Relaxed structures: P-3m1 MgBr2(0001) on Fm-3m Na2Te(111)

7 cells of MgBr2(0001) on 4 of Na2Te(111), with [1-540] along [10-1]; the film is strained by +1.0% and +1.0% in the plane and −0.1% along its normal. The learned potential PET-MAD placed the film on the substrate, for up to three pairs of terminations. DFT then relaxed up to 6 Å on each side of the interface, with the rest of the substrate held and the rest of the film rigid, and the same atoms of each slab alone.

The interface (42 Br, 21 Mg, 40 Na and 20 Te atoms), relaxed in r2SCAN+rVV10:
123
Lattice="10.2155 0 0 -5.1078 8.8469 0 0 0 50.4" pbc="T T F"
Na 2.556 1.477 6.746
Na 7.664 1.477 6.746
Na 0.002 5.901 6.746
Na 5.11 5.901 6.746
Te 0.004 2.951 7.616
Te 5.112 2.951 7.616
Te -2.55 7.375 7.616
Te 2.558 7.375 7.616
Na 0.007 0.006 8.716
Na 5.115 0.006 8.716
Na -2.547 4.429 8.716
Na 2.561 4.429 8.716
Na -0.004 2.945 10.778
Na 5.103 2.945 10.778
Na -2.558 7.369 10.778
Na 2.549 7.369 10.778
Te 0 0 11.827
Te 5.108 0 11.827
Te -2.554 4.423 11.827
Te 2.554 4.423 11.827
Na 2.554 1.474 12.87
Na 7.662 1.474 12.87
Na 0 5.898 12.87
Na 5.108 5.898 12.87
Na 0 0 14.955
Na 5.108 0 14.955
Na -2.554 4.423 14.955
Na 2.554 4.423 14.955
Te 2.554 1.474 15.997
Te 7.662 1.474 15.997
Te 0 5.898 15.997
Te 5.108 5.898 15.997
Na 0 2.949 17.04
Na 5.108 2.949 17.04
Na -2.554 7.372 17.04
Na 2.554 7.372 17.04
Na 2.554 1.474 19.125
Na 7.662 1.474 19.125
Na 0 5.898 19.125
Na 5.108 5.898 19.125
Te 0 2.949 20.168
Te 5.108 2.949 20.168
Te -2.554 7.372 20.168
Te 2.554 7.372 20.168
Na 5.107 0 21.232
Na -2.551 4.425 21.223
Na 2.555 4.422 21.229
Na 5.107 8.846 21.224
Na 0.006 2.947 23.278
Na 5.111 2.943 23.281
Na -2.547 7.378 23.28
Na 2.547 7.372 23.283
Te 5.104 0 24.418
Te -2.544 4.429 24.384
Te 2.56 4.416 24.398
Te 5.105 8.844 24.388
Na 5.109 5.897 25.23
Na 2.553 1.474 25.284
Na 7.66 1.477 25.272
Na 0.008 5.895 25.277
Br 3.844 2.292 28.312
Br 0.918 4.824 28.337
Br 4.593 6.077 28.333
Br -1.986 7.335 28.304
Br 1.695 8.614 28.327
Br 0.209 1.043 28.358
Br 7.503 3.528 28.363
Mg 4.584 0.179 29.767
Mg 1.658 2.705 29.833
Mg 5.323 3.962 29.824
Mg -1.259 5.238 29.826
Mg 2.388 6.511 29.812
Mg -4.158 7.776 29.812
Mg 8.238 1.448 29.862
Br 2.413 0.596 31.304
Br 6.023 1.853 31.313
Br -0.517 3.143 31.338
Br 3.125 4.398 31.295
Br 6.772 5.663 31.309
Br 0.205 6.938 31.294
Br 3.865 8.173 31.316
Br 0.22 1.016 34.541
Br 3.869 2.279 34.541
Br 7.517 3.543 34.541
Br 0.95 4.807 34.541
Br 4.598 6.071 34.541
Br -1.969 7.335 34.541
Br 1.68 8.599 34.541
Mg 4.599 0.173 36.028
Mg 8.247 1.437 36.028
Mg 1.68 2.701 36.028
Mg 5.328 3.965 36.028
Mg -1.239 5.229 36.028
Mg 2.41 6.493 36.028
Mg -4.157 7.757 36.028
Br 2.409 0.594 37.514
Br 6.057 1.858 37.514
Br -0.51 3.122 37.514
Br 3.138 4.386 37.514
Br 6.787 5.65 37.514
Br 0.22 6.914 37.514
Br 3.868 8.178 37.514
Br 0.228 1.016 40.724
Br 3.876 2.28 40.724
Br 7.525 3.544 40.724
Br 0.957 4.807 40.724
Br 4.606 6.071 40.724
Br -1.961 7.335 40.724
Br 1.687 8.599 40.724
Mg 4.604 0.175 42.203
Mg 8.252 1.438 42.203
Mg 1.685 2.702 42.203
Mg 5.333 3.966 42.203
Mg -1.234 5.23 42.203
Mg 2.414 6.494 42.203
Mg -4.153 7.758 42.203
Br 2.415 0.595 43.691
Br 6.064 1.859 43.691
Br -0.503 3.123 43.691
Br 3.145 4.387 43.691
Br 6.794 5.65 43.691
Br 0.226 6.914 43.691
Br 3.875 8.178 43.691

The strained slab of P-3m1 MgBr2(0001) alone (42 Br and 21 Mg atoms), relaxed in r2SCAN+rVV10:
63
Lattice="10.2155 0 0 -5.1078 8.8469 0 0 0 28.8" pbc="T T F"
Br 0.225 1.015 6.725
Br 3.874 2.278 6.723
Br 7.522 3.542 6.725
Br 0.956 4.806 6.725
Br 4.604 6.069 6.725
Br -1.963 7.334 6.725
Br 1.684 8.596 6.724
Mg 4.602 0.175 8.216
Mg 8.25 1.438 8.216
Mg 1.684 2.703 8.215
Mg 5.331 3.966 8.215
Mg -1.235 5.23 8.215
Mg 2.414 6.494 8.216
Mg -4.154 7.758 8.215
Br 2.415 0.594 9.7
Br 6.062 1.857 9.7
Br -0.503 3.12 9.698
Br 3.144 4.385 9.699
Br 6.792 5.648 9.698
Br 0.226 6.913 9.698
Br 3.875 8.175 9.7
Br 0.223 1.016 12.926
Br 3.871 2.28 12.926
Br 7.52 3.544 12.926
Br 0.953 4.808 12.926
Br 4.601 6.072 12.926
Br -1.966 7.336 12.926
Br 1.682 8.6 12.926
Mg 4.601 0.174 14.413
Mg 8.25 1.438 14.413
Mg 1.682 2.702 14.413
Mg 5.331 3.966 14.413
Mg -1.236 5.23 14.413
Mg 2.412 6.494 14.413
Mg -4.155 7.758 14.413
Br 2.411 0.595 15.9
Br 6.06 1.859 15.9
Br -0.508 3.123 15.9
Br 3.141 4.387 15.9
Br 6.789 5.651 15.9
Br 0.222 6.915 15.9
Br 3.87 8.178 15.9
Br 0.23 1.017 19.11
Br 3.879 2.281 19.11
Br 7.527 3.545 19.11
Br 0.96 4.808 19.11
Br 4.608 6.072 19.11
Br -1.959 7.336 19.11
Br 1.689 8.6 19.11
Mg 4.606 0.176 20.589
Mg 8.255 1.439 20.589
Mg 1.687 2.703 20.589
Mg 5.336 3.967 20.589
Mg -1.231 5.231 20.589
Mg 2.417 6.495 20.589
Mg -4.15 7.759 20.589
Br 2.418 0.596 22.077
Br 6.066 1.86 22.077
Br -0.501 3.124 22.077
Br 3.148 4.388 22.077
Br 6.796 5.651 22.077
Br 0.229 6.915 22.077
Br 3.877 8.179 22.077
